Relaxed structures: Zr3RhGa5

One point defect at a time was put into Zr3RhGa5: Ga vacancy (9-fold site); Rh interstitial. The perfect cell has 27 atoms. Its lattice was held, and the atoms relaxed.

Zr3RhGa5 (P31m), relaxed in r2SCAN:
{"group": "P31m", "cell": {"a": 6.642, "c": 4.048}, "sites": [["Ga", "2b", "1/3", "2/3", 0.5002], ["Ga", "3c", 0, 0.7545, 0.4998], ["Rh", "1a", 0, 0, 0.9997], ["Zr", "3c", 0, 0.4116, 0.0002]]}

Zr3RhGa5 (P31m), relaxed in PBEsol:
{"group": "P31m", "cell": {"a": 6.608, "c": 4.009}, "sites": [["Ga", "2b", "1/3", "2/3", 0.5001], ["Ga", "3c", 0, 0.754, 0.4997], ["Rh", "1a", 0, 0, 0.9998], ["Zr", "3c", 0, 0.4119, 0.0002]]}

Zr3RhGa5 (P31m), relaxed in r2SCAN+rVV10:
{"group": "P31m", "cell": {"a": 6.621, "c": 4.037}, "sites": [["Ga", "2b", "1/3", "2/3", 0.5001], ["Ga", "3c", 0, 0.7545, 0.4998], ["Rh", "1a", 0, 0, 0.9998], ["Zr", "3c", 0, 0.4121, 0.0002]]}

A neutral Ga vacancy (9-fold site) in Zr3RhGa5 (P31m), 27-atom cell, relaxed in r2SCAN:
{"group": "R3", "cell": {"a": 11.504, "c": 12.145}, "sites": [["Ga", "3a", 0, 0, 0.1705], ["Ga", "3a", 0, 0, 0.8317], ["Ga", "9b", 0.0041, 0.3373, 0.4999], ["Ga", "9b", 0.0749, 0.838, 0.4991], ["Ga", "9b", 0.077, 0.8266, 0.8329], ["Ga", "9b", 0.0805, 0.5834, 0.8343], ["Rh", "9b", 0.0009, 0.6672, 0.6665], ["Zr", "9b", 0.1911, 0.0567, 0.6605], ["Zr", "9b", 0.1943, 0.0577, 0.001], ["Zr", "9b", 0.1958, 0.0591, 0.3384]]}

A neutral Ga vacancy (9-fold site) in Zr3RhGa5 (P31m), 27-atom cell, relaxed in PBEsol:
{"group": "R3", "cell": {"a": 11.446, "c": 12.027}, "sites": [["Ga", "3a", 0, 0, 0.4984], ["Ga", "3a", 0, 0, 0.8371], ["Ga", "9b", 0.0045, 0.3373, 0.1666], ["Ga", "9b", 0.0741, 0.8389, 0.1658], ["Ga", "9b", 0.0774, 0.827, 0.4998], ["Ga", "9b", 0.0806, 0.5831, 0.5007], ["Rh", "9b", 0.0003, 0.6663, 0.9999], ["Zr", "9b", 0.1912, 0.0564, 0.3275], ["Zr", "9b", 0.1945, 0.058, 0.6677], ["Zr", "9b", 0.1957, 0.0588, 0.0046]]}

A neutral Ga vacancy (9-fold site) in Zr3RhGa5 (P31m), 27-atom cell, relaxed in r2SCAN+rVV10:
{"group": "R3", "cell": {"a": 11.468, "c": 12.11}, "sites": [["Ga", "3a", 0, 0, 0.1704], ["Ga", "3a", 0, 0, 0.8317], ["Ga", "9b", 0.0042, 0.3374, 0.4999], ["Ga", "9b", 0.0749, 0.8378, 0.4991], ["Ga", "9b", 0.0771, 0.8267, 0.8329], ["Ga", "9b", 0.0805, 0.5834, 0.8343], ["Rh", "9b", 0.0009, 0.6672, 0.6665], ["Zr", "9b", 0.1909, 0.0563, 0.6604], ["Zr", "9b", 0.1943, 0.0575, 0.001], ["Zr", "9b", 0.1954, 0.0587, 0.3385]]}

A neutral Rh interstitial in Zr3RhGa5 (P31m), 27-atom cell, relaxed in r2SCAN (doubtful: the result may have an error that comes from the set-up or the analysis):
28
Lattice="-3.3208 5.7518 4.0484 -3.3208 -5.7518 4.0484 6.6417 0 4.0484" pbc="T T T"
Ga 0.77 -1.333 1.995
Ga -2.423 4.197 3.684
Zr -1.449 -2.39 3.889
Zr 2.795 0.06 3.889
Zr -1.197 2.074 3.923
Rh 0.077 -0.134 3.967
Ga -1.711 -0.007 5.892
Ga 0.861 1.478 5.892
Ga -3.343 1.978 5.882
Ga -0.041 3.884 5.882
Ga -2.46 -4.27 6.005
Ga -0.009 -3.743 5.961
Ga -3.39 -1.868 5.992
Ga 3.246 -1.864 5.961
Ga 0.763 -1.322 6.043
Ga 4.928 -0.005 6.005
Ga 3.313 2.002 5.992
Rh -0.186 0.322 7.832
Zr 1.845 -3.195 7.952
Zr -1.369 -2.26 7.974
Zr 2.642 0.055 7.974
Zr -3.749 0.164 8
Zr -1.463 2.534 7.957
Zr 1.732 3.329 8
Rh 3.088 -5.349 8.083
Rh 0.816 -1.413 9.534
Ga -1.562 -0.02 9.996
Ga 0.798 1.343 9.996

A neutral Rh interstitial in Zr3RhGa5 (P31m), 27-atom cell, relaxed in PBEsol (doubtful: the result may have an error that comes from the set-up or the analysis):
28
Lattice="-3.3041 5.7229 4.009 -3.3041 -5.7229 4.009 6.6083 0 4.009" pbc="T T T"
Ga 0.765 -1.325 1.983
Ga -2.399 4.156 3.648
Zr -1.443 -2.387 3.856
Rh 0.079 -0.137 3.939
Zr 2.788 0.056 3.856
Zr -1.184 2.05 3.889
Ga -1.713 -0.016 5.827
Ga 0.871 1.476 5.827
Ga -3.323 1.976 5.818
Ga -0.049 3.866 5.818
Ga -0.006 -3.727 5.906
Ga -3.385 -1.863 5.935
Ga 3.231 -1.858 5.906
Ga 3.306 2 5.935
Ga -2.444 -4.251 5.955
Ga 0.761 -1.318 6.003
Ga 4.904 -0.009 5.955
Rh -0.193 0.334 7.748
Zr 1.841 -3.188 7.878
Zr -1.365 -2.248 7.895
Zr 2.629 0.058 7.895
Zr -3.738 0.172 7.913
Zr -1.464 2.535 7.884
Zr 1.72 3.323 7.913
Rh 3.081 -5.336 8.002
Rh 0.802 -1.388 9.426
Ga -1.564 -0.018 9.894
Ga 0.797 1.345 9.894

A neutral Rh interstitial in Zr3RhGa5 (P31m), 27-atom cell, relaxed in r2SCAN+rVV10 (doubtful: the result may have an error that comes from the set-up or the analysis):
28
Lattice="-3.3104 5.7338 4.0368 -3.3104 -5.7338 4.0368 6.6208 0 4.0368" pbc="T T T"
Ga 0.768 -1.33 1.989
Ga -2.414 4.182 3.676
Zr -1.447 -2.387 3.88
Zr 2.791 0.06 3.88
Zr -1.193 2.067 3.915
Rh 0.078 -0.134 3.956
Ga -0.008 -3.731 5.945
Ga 3.236 -1.858 5.945
Ga -1.707 -0.011 5.873
Ga 0.863 1.473 5.873
Ga -3.332 1.972 5.864
Ga -0.042 3.872 5.864
Ga -2.451 -4.259 5.99
Ga -3.382 -1.864 5.976
Ga 0.761 -1.317 6.027
Ga 4.915 -0.007 5.99
Ga 3.305 1.996 5.976
Rh -0.187 0.324 7.806
Zr 1.839 -3.185 7.929
Zr -1.461 2.531 7.935
Zr -1.366 -2.255 7.951
Zr 2.636 0.055 7.951
Zr -3.738 0.165 7.974
Zr 1.726 3.32 7.974
Rh 3.079 -5.333 8.059
Rh 0.809 -1.402 9.509
Ga -1.559 -0.019 9.965
Ga 0.796 1.341 9.965
